Relaxed structures from a DFT study of these cases:
- interstitial N in NbSi2 (P6222)
- off-center N on Nb's site in NbSi2 (P6222)
- N on Si's site in NbSi2 (P6222)

They can include metastable forms and reference structures, such as a clean host or a free molecule. Learned potentials proposed many of the starting structures, and made any amorphous part.

A periodic cell (NNb81Si162), relaxed in r2SCAN:
244
Lattice="14.3803 0 0 -7.1902 12.4537 0 0 0 19.755" pbc="T T T"
Si 1.16 0.642 1.068
Si 5.939 0.659 1.099
Si 10.716 0.658 1.068
Nb -1.198 2.076 1.054
Nb 3.599 2.074 1.094
Nb 8.385 2.077 1.094
Si 1.267 3.493 1.068
Si 6.045 3.493 1.099
Si 10.823 3.509 1.068
Si -1.272 4.813 1.074
Si 3.538 4.81 1.096
Si 8.322 4.812 1.091
Nb 1.196 6.226 1.09
Nb 5.988 6.226 1.096
Nb 10.777 6.231 1.086
Si -1.14 7.648 1.093
Si 3.652 7.645 1.095
Si 8.442 7.645 1.093
Si -3.648 8.96 1.093
Si 1.141 8.96 1.095
Si 5.933 8.957 1.093
Nb -5.983 10.374 1.086
Nb -1.194 10.379 1.096
Nb 3.598 10.379 1.09
Si -3.528 11.793 1.091
Si 1.255 11.795 1.096
Si 6.065 11.792 1.074
Si 0.051 1.329 3.191
Si 11.933 2.822 3.191
Nb 0.01 4.172 3.233
Nb 4.784 12.433 3.233
Nb 7.2 0.005 3.296
Si 4.79 1.317 3.294
Si 9.593 1.319 3.292
Si 2.391 2.832 3.292
Si 7.194 2.835 3.294
Nb 4.783 4.146 3.296
Nb 9.579 4.165 3.279
Si -2.403 5.506 3.276
Si 2.395 5.472 3.289
Si 7.186 5.468 3.291
Si 0.001 6.991 3.288
Si 4.791 6.983 3.292
Si 9.581 6.986 3.289
Nb -2.395 8.302 3.291
Nb 2.397 8.302 3.29
Nb 7.189 8.303 3.291
Si -4.787 9.618 3.289
Si 0.003 9.622 3.292
Si 4.793 9.614 3.288
Si -2.392 11.137 3.291
Si 2.399 11.133 3.289
Si 7.196 11.099 3.276
Nb -4.786 12.44 3.279
Si 13.38 0.47 5.264
Si -1.397 3.682 5.264
Si 3.654 0.65 5.484
Si 8.469 0.666 5.485
Nb 1.124 2.067 5.475
Nb 5.992 2.076 5.482
Nb 10.86 2.085 5.475
Si 3.515 3.485 5.485
Si 8.33 3.501 5.484
Si 1.221 4.805 5.491
Si 6.044 4.805 5.487
Si 10.79 4.826 5.503
Nb -1.2 6.239 5.501
Nb 3.586 6.22 5.487
Nb 8.38 6.229 5.488
Si 1.144 7.648 5.487
Si 5.931 7.633 5.486
Si -3.657 7.651 5.488
Si -1.137 8.972 5.486
Si 3.65 8.956 5.487
Si 8.45 8.954 5.488
Nb -3.586 10.376 5.488
Nb 1.207 10.385 5.487
Nb 5.994 10.365 5.501
Si -5.997 11.779 5.503
Si -1.251 11.8 5.487
Si 3.573 11.8 5.491
N -1.198 2.076 5.863
Si 1.133 0.64 7.708
Si 10.723 0.646 7.704
Si 5.942 0.667 7.681
Nb 3.596 2.074 7.677
Nb 8.387 2.077 7.677
Si 1.26 3.505 7.704
Si 6.042 3.484 7.681
Si 10.851 3.512 7.708
Si -1.27 4.813 7.699
Si 3.532 4.808 7.683
Si 8.323 4.809 7.686
Nb -3.598 6.238 7.69
Nb 1.197 6.235 7.684
Nb 5.987 6.223 7.682
Si 3.648 7.641 7.683
Si 8.444 7.641 7.685
Si -1.136 7.653 7.695
Si -3.651 8.964 7.685
Si 1.146 8.964 7.683
Si 5.93 8.952 7.695
Nb -1.193 10.382 7.682
Nb 3.597 10.37 7.684
Nb 8.392 10.367 7.69
Si -3.529 11.796 7.686
Si 1.262 11.797 7.683
Si 6.064 11.792 7.699
Nb -1.198 2.076 7.888
Nb 7.196 0.002 9.877
Nb 11.992 0.019 9.897
Si 4.791 1.315 9.879
Si 9.587 1.324 9.886
Si 2.396 2.828 9.886
Si 7.192 2.836 9.879
Nb -0.008 4.133 9.897
Nb 4.788 4.15 9.877
Nb 9.58 4.166 9.888
Si -2.396 5.482 9.89
Si 2.391 5.465 9.881
Si 7.182 5.471 9.88
Si 0 6.984 9.885
Si 4.792 6.985 9.879
Si 9.585 6.983 9.886
Nb -2.397 8.303 9.883
Nb 2.397 8.302 9.88
Nb 7.19 8.302 9.883
Si -4.792 9.622 9.886
Si 0.002 9.62 9.879
Si 4.793 9.621 9.885
Si -2.389 11.134 9.88
Si 2.402 11.14 9.881
Si 7.19 11.123 9.89
Nb -4.787 12.439 9.888
Si 0.025 1.289 9.956
Si 11.959 2.862 9.956
Si 13.235 0.648 12.101
Si 3.657 0.658 12.077
Si 8.443 0.659 12.075
Nb 1.21 2.075 12.098
Nb 5.992 2.076 12.074
Nb 10.774 2.076 12.098
Si -1.252 3.503 12.101
Si 3.541 3.492 12.075
Si 8.327 3.493 12.077
Si 1.256 4.81 12.081
Si 6.046 4.809 12.073
Si 10.839 4.816 12.082
Nb -1.201 6.233 12.084
Nb 3.592 6.226 12.073
Nb 8.386 6.226 12.075
Si -3.653 7.646 12.078
Si 1.142 7.642 12.073
Si 5.931 7.642 12.075
Si -1.138 8.963 12.075
Si 3.651 8.963 12.073
Si 8.446 8.959 12.078
Nb -3.593 10.379 12.075
Nb 1.201 10.379 12.073
Nb 5.994 10.372 12.084
Si -6.046 11.789 12.082
Si -1.252 11.796 12.073
Si 3.538 11.795 12.081
Si 1.142 0.653 14.275
Si 5.935 0.659 14.268
Si 10.724 0.654 14.275
Nb -1.198 2.076 14.277
Nb 3.596 2.075 14.269
Nb 8.388 2.076 14.269
Si 1.259 3.497 14.275
Si 6.049 3.493 14.268
Si 10.842 3.499 14.275
Si -1.258 4.815 14.274
Si 3.539 4.81 14.268
Si 8.328 4.81 14.269
Nb -3.596 6.23 14.272
Nb 1.2 6.229 14.269
Nb 5.99 6.225 14.268
Si -1.139 7.65 14.27
Si 3.652 7.643 14.267
Si 8.445 7.642 14.27
Si -3.651 8.963 14.27
Si 1.141 8.962 14.267
Si 5.932 8.955 14.27
Nb -5.991 10.375 14.272
Nb -1.196 10.38 14.268
Nb 3.594 10.376 14.269
Si -3.535 11.795 14.269
Si 1.255 11.795 14.268
Si 6.051 11.79 14.274
Nb 7.19 0 16.462
Nb 11.983 -0.001 16.46
Si 0.003 1.316 16.46
Si 4.796 1.318 16.462
Si 9.583 1.317 16.461
Si 2.4 2.835 16.461
Si 7.188 2.834 16.462
Si 11.981 2.835 16.46
Nb 0.001 4.152 16.46
Nb 4.794 4.151 16.462
Nb 9.583 4.153 16.461
Si -2.397 5.473 16.46
Si 2.399 5.469 16.461
Si 7.187 5.468 16.462
Si 0.001 6.988 16.46
Si 4.792 6.984 16.462
Si 9.585 6.986 16.462
Nb -2.396 8.304 16.462
Nb 2.397 8.302 16.461
Nb 7.189 8.301 16.462
Si -4.792 9.619 16.462
Si 0.001 9.621 16.462
Si 4.793 9.617 16.46
Si -2.394 11.137 16.462
Si 2.395 11.135 16.461
Si 7.19 11.132 16.46
Nb -4.79 12.452 16.461
Si 13.242 0.651 18.64
Nb 1.2 2.073 18.647
Nb 10.783 2.078 18.647
Si -1.259 3.5 18.64
Si 1.255 4.813 18.65
Si 10.839 4.819 18.644
Si -6.046 11.786 18.644
Si 3.539 11.791 18.65
Si 3.655 0.657 18.654
Si 8.445 0.659 18.656
Nb 5.992 2.076 18.658
Si 3.539 3.493 18.656
Si 8.328 3.494 18.654
Si 6.047 4.809 18.657
Nb -1.199 6.233 18.651
Nb 3.594 6.226 18.656
Nb 8.386 6.228 18.654
Si -3.653 7.647 18.653
Si 1.141 7.647 18.655
Si 5.933 7.64 18.656
Si -1.14 8.965 18.656
Si 3.652 8.958 18.655
Si 8.447 8.958 18.653
Nb -3.593 10.377 18.654
Nb 1.2 10.378 18.656
Nb 5.993 10.372 18.651
Si -1.254 11.796 18.657

A periodic cell (NNb80Si162), relaxed in r2SCAN:
243
Lattice="14.3803 0 0 -7.1902 12.4537 0 0 0 19.755" pbc="T T T"
Si 10.686 0.648 1.122
Si 1.115 0.661 1.113
Si 5.933 0.659 1.099
Nb 3.602 2.074 1.101
Nb 8.382 2.078 1.101
Si 1.298 3.503 1.122
Si 6.05 3.492 1.099
Si 10.869 3.49 1.113
Si 3.53 4.801 1.099
Si 8.346 4.804 1.095
Nb 1.213 6.239 1.102
Nb 5.995 6.23 1.097
Nb 10.779 6.225 1.107
Si -1.142 7.627 1.111
Si 3.651 7.646 1.096
Si 8.446 7.646 1.102
Si -3.653 8.959 1.102
Si 1.143 8.959 1.096
Si 5.936 8.978 1.111
Nb -5.986 10.38 1.107
Nb -1.202 10.375 1.097
Nb 3.58 10.366 1.102
Si -3.553 11.801 1.095
Si 1.263 11.804 1.099
Si -1.286 4.808 1.168
Si 6.08 11.797 1.168
Si -0.09 1.426 3.192
Si 12.073 2.725 3.192
Nb 2.39 0.012 3.293
Si 4.795 1.321 3.295
Si 9.586 1.324 3.297
Si 2.398 2.828 3.297
Si 7.188 2.83 3.295
Nb 9.593 4.139 3.293
Nb 0.01 4.158 3.309
Nb 4.799 4.153 3.294
Si -2.405 5.481 3.313
Si 2.402 5.469 3.291
Si 7.198 5.462 3.291
Si 0 6.98 3.295
Si 4.796 6.982 3.293
Si 9.587 6.985 3.301
Nb -2.398 8.308 3.299
Nb 2.397 8.302 3.291
Nb 7.191 8.297 3.299
Si -4.793 9.62 3.301
Si -0.002 9.623 3.293
Si 4.794 9.625 3.295
Si -2.404 11.143 3.291
Si 2.391 11.136 3.291
Si 7.199 11.124 3.313
Nb 4.783 12.447 3.309
Nb -0.006 12.452 3.294
Si 3.648 0.66 5.489
Si 8.445 0.658 5.487
Si 13.254 0.669 5.47
Nb 1.196 2.071 5.479
Nb 5.992 2.076 5.492
Nb 10.787 2.081 5.479
Si -1.271 3.482 5.47
Si 3.539 3.493 5.487
Si 8.335 3.491 5.489
Si 1.256 4.808 5.491
Si 6.051 4.811 5.49
Si 10.85 4.795 5.489
Nb -1.195 6.227 5.493
Nb 3.596 6.228 5.49
Nb 8.393 6.222 5.49
Si -3.653 7.646 5.49
Si 1.144 7.645 5.49
Si 5.933 7.644 5.489
Si -1.139 8.961 5.489
Si 3.65 8.96 5.49
Si 8.446 8.959 5.49
Nb -3.599 10.383 5.49
Nb 1.197 10.377 5.49
Nb 5.988 10.378 5.493
Si -6.057 11.81 5.489
Si -1.258 11.794 5.49
Si 3.537 11.797 5.491
Si 1.141 0.663 7.682
Si 5.934 0.658 7.684
Si 10.728 0.664 7.675
Nb -1.198 2.076 7.685
Nb 3.596 2.077 7.683
Nb 8.387 2.075 7.683
Si 1.255 3.487 7.675
Si 6.049 3.494 7.684
Si 10.842 3.488 7.682
Si -1.253 4.801 7.675
Si 3.537 4.808 7.683
Si 8.332 4.808 7.683
Nb -3.594 6.227 7.679
Nb 1.198 6.226 7.683
Nb 5.992 6.227 7.685
Si -1.141 7.645 7.685
Si 3.652 7.644 7.684
Si 8.445 7.643 7.684
Si -3.652 8.962 7.684
Si 1.141 8.961 7.684
Si 5.935 8.96 7.685
Nb -5.993 10.378 7.679
Nb -1.198 10.378 7.685
Nb 3.595 10.379 7.683
Si -3.538 11.797 7.683
Si 1.256 11.797 7.683
Si 6.047 11.804 7.675
Nb 2.397 0 9.876
Nb 7.19 0 9.878
Nb 11.982 -0.001 9.873
Si 0.001 1.317 9.873
Si 4.793 1.318 9.878
Si 9.586 1.316 9.874
Si 2.397 2.836 9.874
Si 7.19 2.833 9.878
Si 11.983 2.834 9.873
Nb 0.001 4.152 9.873
Nb 4.794 4.151 9.878
Nb 9.587 4.151 9.876
Si -2.395 5.469 9.872
Si 2.398 5.469 9.877
Si 7.191 5.468 9.878
Si 0.001 6.986 9.877
Si 4.793 6.985 9.879
Si 9.588 6.984 9.877
Nb -2.397 8.303 9.878
Nb 2.397 8.302 9.879
Nb 7.19 8.302 9.878
Si -4.794 9.621 9.877
Si 0 9.62 9.879
Si 4.793 9.619 9.877
Si -2.397 11.137 9.878
Si 2.395 11.136 9.877
Si 7.188 11.136 9.872
Si 3.652 0.658 12.072
Si 8.446 0.659 12.073
Si 13.241 0.655 12.061
Nb 1.199 2.074 12.067
Nb 5.992 2.076 12.073
Nb 10.784 2.077 12.067
Si -1.257 3.497 12.061
Si 3.538 3.492 12.073
Si 8.331 3.493 12.072
Si 1.255 4.811 12.07
Si 6.049 4.81 12.074
Si 10.841 4.814 12.067
Nb -1.199 6.229 12.069
Nb 3.595 6.227 12.074
Nb 8.387 6.228 12.072
Si -3.653 7.644 12.072
Si 1.141 7.645 12.073
Si 5.934 7.644 12.074
Si -1.141 8.961 12.074
Si 3.653 8.96 12.073
Si 8.446 8.961 12.072
Nb -3.594 10.377 12.072
Nb 1.199 10.378 12.074
Nb 5.992 10.376 12.069
Si -6.048 11.791 12.067
Si -1.255 11.795 12.074
Si 3.539 11.794 12.07
Nb -1.198 2.076 14.241
Si 1.146 0.655 14.258
Si 5.936 0.659 14.27
Si 10.725 0.658 14.256
Nb 3.596 2.075 14.268
Nb 8.388 2.077 14.268
Si 1.259 3.494 14.256
Si 6.047 3.492 14.27
Si 10.837 3.497 14.258
Si -1.262 4.81 14.256
Si 3.536 4.81 14.269
Si 8.327 4.811 14.267
Nb 1.199 6.227 14.266
Nb 5.991 6.227 14.269
Nb 10.78 6.228 14.265
Si -1.139 7.642 14.27
Si 3.652 7.646 14.27
Si 8.443 7.646 14.269
Si -3.649 8.959 14.269
Si 1.141 8.959 14.27
Si 5.932 8.963 14.27
Nb -5.987 10.377 14.265
Nb -1.197 10.378 14.269
Nb 3.595 10.378 14.266
Si -3.533 11.794 14.267
Si 1.257 11.795 14.269
Si 6.056 11.795 14.256
Nb 11.984 0 16.44
Si 0.006 1.331 16.425
Si 11.977 2.821 16.425
Nb 0 4.151 16.44
Nb 7.195 0 16.465
Si 4.793 1.317 16.467
Si 9.59 1.323 16.468
Si 2.394 2.828 16.468
Si 7.191 2.834 16.467
Nb 4.789 4.151 16.465
Nb 9.583 4.155 16.459
Si -2.4 5.477 16.456
Si 2.393 5.468 16.466
Si 7.188 5.469 16.465
Si -0.004 6.975 16.47
Si 4.794 6.989 16.465
Si 9.584 6.986 16.465
Nb -2.395 8.295 16.466
Nb 2.397 8.302 16.466
Nb 7.189 8.31 16.466
Si -4.79 9.619 16.465
Si -0.001 9.616 16.465
Si 4.797 9.63 16.47
Si -2.395 11.136 16.465
Si 2.4 11.137 16.466
Si 7.193 11.128 16.456
Nb -4.789 12.45 16.459
Si 13.31 0.579 18.571
Nb 1.175 2.066 18.646
Nb 10.809 2.085 18.646
Si -1.327 3.572 18.571
Si 3.649 0.656 18.66
Si 8.449 0.667 18.659
Nb 5.992 2.076 18.662
Si 3.535 3.485 18.659
Si 8.335 3.496 18.66
Si 1.235 4.793 18.674
Si 6.046 4.811 18.658
Si 10.82 4.816 18.666
Nb -1.193 6.191 18.684
Nb 3.596 6.225 18.659
Nb 8.379 6.234 18.66
Si -3.657 7.644 18.662
Si 1.147 7.639 18.662
Si 5.932 7.654 18.662
Si -1.138 8.951 18.662
Si 3.647 8.966 18.662
Si 8.45 8.961 18.662
Nb -3.586 10.371 18.66
Nb 1.197 10.38 18.659
Nb 5.986 10.414 18.684
Si -6.026 11.789 18.666
Si -1.253 11.793 18.658
Si 3.558 11.812 18.674
N -1.198 2.076 19.412

A periodic cell (NNb80Si162), relaxed in r2SCAN:
243
Lattice="14.3803 0 0 -7.1902 12.4537 0 0 0 19.755" pbc="T T T"
Si 1.249 0.585 0.992
Si 5.926 0.659 1.096
Si 10.691 0.67 1.115
N -0.546 0.946 1.097
Nb 3.574 2.079 1.083
Nb 8.378 2.072 1.104
Si 1.264 3.53 1.08
Si 6.047 3.49 1.094
Si 10.907 3.459 1.089
Si -1.259 4.738 1.106
Si 3.53 4.805 1.092
Si 8.35 4.797 1.09
Nb -3.581 6.202 1.097
Nb 1.206 6.235 1.091
Nb 5.994 6.223 1.095
Si -1.139 7.621 1.105
Si 8.457 7.626 1.094
Si 3.657 7.651 1.099
Si -3.642 8.943 1.101
Si 5.944 8.935 1.093
Si 1.144 8.962 1.101
Nb -5.964 10.33 1.097
Nb -1.196 10.374 1.1
Nb 3.603 10.398 1.112
Si -3.52 11.773 1.102
Si 1.263 11.799 1.103
Si 6.059 11.665 1.203
Si -0.243 1.481 2.951
Si 12.031 2.726 3.246
Nb 2.363 0.024 3.262
Si 4.776 1.323 3.283
Si 9.579 1.314 3.299
Si 2.374 2.826 3.283
Si 7.182 2.827 3.291
Nb 9.601 4.125 3.281
Nb 0.007 4.151 3.303
Nb 4.797 4.153 3.291
Si -2.388 5.46 3.295
Si 2.399 5.467 3.288
Si 7.2 5.457 3.288
Si -0.002 6.974 3.291
Si 4.797 6.977 3.291
Si 9.593 6.972 3.295
Nb -2.395 8.294 3.298
Nb 2.396 8.291 3.294
Nb 7.197 8.294 3.291
Si -4.789 9.609 3.297
Si -0.005 9.611 3.296
Si 4.791 9.603 3.307
Si -2.415 11.139 3.293
Si 2.371 11.128 3.298
Si 7.207 11.147 3.305
Nb -0.023 12.451 3.294
Nb 4.736 12.412 3.368
Si 3.634 0.655 5.477
Si 8.43 0.655 5.491
Si 13.254 0.673 5.472
Nb 1.187 2.068 5.478
Nb 5.984 2.072 5.485
Nb 10.774 2.073 5.494
Si -1.267 3.47 5.471
Si 3.529 3.489 5.474
Si 8.332 3.487 5.485
Si 1.251 4.803 5.486
Si 6.047 4.807 5.487
Si 10.847 4.794 5.485
Nb -1.202 6.221 5.492
Nb 3.594 6.228 5.487
Nb 8.391 6.218 5.487
Si -3.655 7.64 5.488
Si 1.138 7.64 5.489
Si 5.933 7.641 5.487
Si -1.147 8.955 5.49
Si 3.643 8.957 5.495
Si 8.445 8.956 5.484
Nb -3.606 10.377 5.488
Nb 1.184 10.373 5.497
Nb 5.985 10.374 5.489
Si -6.064 11.82 5.472
Si -1.267 11.793 5.489
Si 3.514 11.788 5.508
Si 1.136 0.663 7.677
Si 5.928 0.657 7.682
Si 10.725 0.66 7.686
Nb 3.587 2.076 7.673
Nb 8.382 2.073 7.686
Nb 13.173 2.074 7.696
Si 1.247 3.482 7.668
Si 6.046 3.49 7.679
Si 10.839 3.49 7.686
Si -1.258 4.797 7.677
Si 3.534 4.805 7.678
Si 8.33 4.805 7.681
Nb 1.194 6.222 7.681
Nb 5.989 6.225 7.683
Nb 10.784 6.224 7.68
Si -1.146 7.64 7.685
Si 3.649 7.64 7.684
Si 8.444 7.642 7.681
Si -3.657 8.959 7.682
Si 1.137 8.956 7.686
Si 5.934 8.96 7.684
Nb -1.204 10.377 7.683
Nb 3.59 10.373 7.69
Nb 8.384 10.379 7.673
Si -3.546 11.795 7.68
Si 1.25 11.794 7.687
Si 6.039 11.806 7.67
Nb 2.394 0.001 9.876
Nb 7.186 0.001 9.879
Nb 11.982 -0.001 9.879
Si 0 1.315 9.877
Si 4.788 1.32 9.874
Si 9.584 1.318 9.879
Si 2.395 2.836 9.871
Si 7.188 2.836 9.877
Si 11.98 2.835 9.881
Nb 0.001 4.15 9.874
Nb 4.793 4.153 9.875
Nb 9.585 4.152 9.879
Si -2.397 5.469 9.875
Si 2.397 5.469 9.875
Si 7.191 5.469 9.877
Si -0.001 6.984 9.877
Si 4.793 6.987 9.877
Si 9.587 6.985 9.876
Nb -2.399 8.303 9.878
Nb 2.397 8.303 9.88
Nb 7.19 8.303 9.878
Si -4.797 9.623 9.875
Si -0.002 9.62 9.88
Si 4.795 9.62 9.881
Si -2.401 11.137 9.876
Si 2.393 11.138 9.881
Si 7.188 11.137 9.873
Si 3.651 0.658 12.069
Si 8.446 0.659 12.075
Si 13.242 0.657 12.073
Nb 1.2 2.077 12.071
Nb 5.991 2.076 12.07
Nb 10.786 2.074 12.076
Si -1.255 3.496 12.069
Si 3.538 3.496 12.069
Si 8.332 3.493 12.073
Si 1.256 4.813 12.071
Si 6.05 4.812 12.07
Si 10.842 4.81 12.075
Nb -1.198 6.228 12.071
Nb 3.596 6.231 12.071
Nb 8.389 6.229 12.072
Si -3.652 7.644 12.074
Si 1.14 7.647 12.073
Si 5.936 7.648 12.074
Si -1.142 8.961 12.073
Si 3.653 8.967 12.076
Si 8.445 8.965 12.075
Nb -3.596 10.378 12.072
Nb 1.197 10.379 12.075
Nb 5.993 10.381 12.074
Si -6.049 11.798 12.077
Si -1.257 11.796 12.073
Si 3.537 11.798 12.079
Si 1.137 0.673 14.28
Si 5.939 0.66 14.266
Si 10.742 0.661 14.282
Nb -1.192 2.082 14.254
Nb 3.602 2.077 14.26
Nb 8.395 2.077 14.269
Si 1.256 3.496 14.264
Si 6.056 3.493 14.264
Si 10.855 3.488 14.273
Si -1.252 4.812 14.264
Si 3.541 4.815 14.263
Si 8.337 4.812 14.265
Nb -3.592 6.227 14.27
Nb 1.204 6.231 14.264
Nb 5.996 6.231 14.267
Si -1.136 7.642 14.269
Si 3.657 7.648 14.268
Si 8.45 7.646 14.268
Si -3.65 8.962 14.269
Si 1.145 8.963 14.271
Si 5.939 8.968 14.27
Nb -5.991 10.383 14.277
Nb -1.195 10.379 14.267
Nb 3.599 10.385 14.277
Si -3.536 11.795 14.266
Si 1.262 11.795 14.272
Si 6.048 11.801 14.273
Si 2.414 2.851 16.442
Nb 2.404 0.004 16.461
Nb 7.19 0.002 16.463
Nb 11.996 0.006 16.472
Si -0.019 1.312 16.477
Si 4.802 1.323 16.455
Si 9.595 1.318 16.464
Si 7.195 2.834 16.461
Si 12.009 2.832 16.479
Nb 0.008 4.16 16.456
Nb 4.805 4.161 16.453
Nb 9.593 4.151 16.458
Si -2.385 5.457 16.465
Si 2.408 5.481 16.459
Si 7.199 5.471 16.46
Si 0.005 6.981 16.465
Si 4.801 6.994 16.461
Si 9.591 6.985 16.462
Nb -2.39 8.296 16.463
Nb 2.403 8.307 16.465
Nb 7.196 8.312 16.462
Si -4.788 9.619 16.466
Si 0.003 9.62 16.463
Si 4.806 9.634 16.473
Si -2.393 11.136 16.463
Si 2.404 11.142 16.476
Si 7.175 11.161 16.478
Si 3.669 0.653 18.643
Nb 1.264 2.104 18.582
Nb 10.782 2.07 18.647
Si -6.067 11.785 18.645
Si 8.447 0.656 18.662
Nb 6.002 2.07 18.656
Si -1.186 3.398 18.704
Si 3.557 3.511 18.652
Si 8.342 3.488 18.659
Si 1.263 4.815 18.651
Si 6.059 4.81 18.654
Si 10.845 4.798 18.655
Nb -1.182 6.201 18.669
Nb 3.609 6.245 18.656
Nb 8.395 6.221 18.652
Si -3.644 7.632 18.655
Si 1.15 7.648 18.659
Si 5.941 7.661 18.657
Si -1.136 8.947 18.662
Si 3.656 8.979 18.667
Si 8.454 8.952 18.653
Nb -3.591 10.368 18.659
Nb 1.195 10.376 18.659
Nb 5.988 10.419 18.688
Si -1.25 11.788 18.659
Si 3.556 11.811 18.667
Si 13.219 0.951 18.999
